Relaxed structures: Fd-3m LiZn(111) on Fm-3m Cu(111)

1 cell of LiZn(111) on 3 of Cu(111), with [1-10] along [1-21]; the film is strained by +1.7% and +1.7% in the plane and −0.3% along its normal. The learned potential PET-MAD placed the film on the substrate, for up to three pairs of terminations. DFT then relaxed up to 6 Å on each side of the interface, with the rest of the substrate held and the rest of the film rigid, and the same atoms of each slab alone.

The interface (18 Cu, 8 Li and 8 Zn atoms), relaxed in r2SCAN+rVV10:
34
Lattice="0 4.3716 0 -3.7859 -2.1858 0 0 0 38.4" pbc="T T F"
Cu -3.785 0.724 6.923
Cu -1.261 0.724 6.923
Cu -2.523 2.909 6.923
Cu -2.524 1.452 8.951
Cu 0 1.452 8.951
Cu -1.262 3.638 8.951
Cu -2.519 0.002 10.983
Cu -3.781 2.188 10.983
Cu -1.257 2.188 10.983
Cu -3.778 0.735 13.028
Cu -1.26 0.73 13.028
Cu -2.515 2.912 13.027
Cu -3.782 -0.721 15.05
Cu -1.26 -0.722 15.064
Cu -2.521 1.46 15.098
Cu -2.534 -0.033 17.127
Cu -0.035 0.034 17.113
Cu -1.222 2.211 17.114
Li -2.522 1.483 18.984
Zn -1.263 -0.713 19.256
Zn -3.761 -0.673 20.033
Li -2.5 1.495 21.262
Li -1.246 -0.705 21.845
Zn -3.78 -0.725 22.813
Zn -2.456 1.562 23.735
Li -1.194 -0.624 24.61
Li -3.718 -0.624 25.484
Zn -2.456 1.562 26.359
Zn -1.196 -0.623 27.264
Li -3.718 -0.625 27.957
Li -2.454 1.561 28.976
Zn -1.194 -0.627 29.985
Zn -3.72 -0.627 30.437
Li -2.458 1.559 31.62

The strained slab of Fd-3m LiZn(111) alone (8 Li and 8 Zn atoms), relaxed in r2SCAN+rVV10:
16
Lattice="0 4.3716 0 -3.7859 -2.1858 0 0 0 26.88" pbc="T T F"
Li -2.513 1.462 6.824
Zn -1.249 -0.722 7.986
Zn -3.747 -0.677 8.484
Li -2.507 1.47 9.478
Li -1.263 3.621 10.466
Zn -0.01 1.419 11.175
Zn -2.495 1.485 12.128
Li -1.233 -0.701 13.003
Li -3.757 -0.701 13.877
Zn -2.495 1.485 14.752
Zn -1.235 -0.7 15.657
Li -3.757 -0.702 16.35
Li -2.493 1.483 17.369
Zn -1.233 -0.704 18.378
Zn -3.758 -0.704 18.83
Li -2.497 1.482 20.013
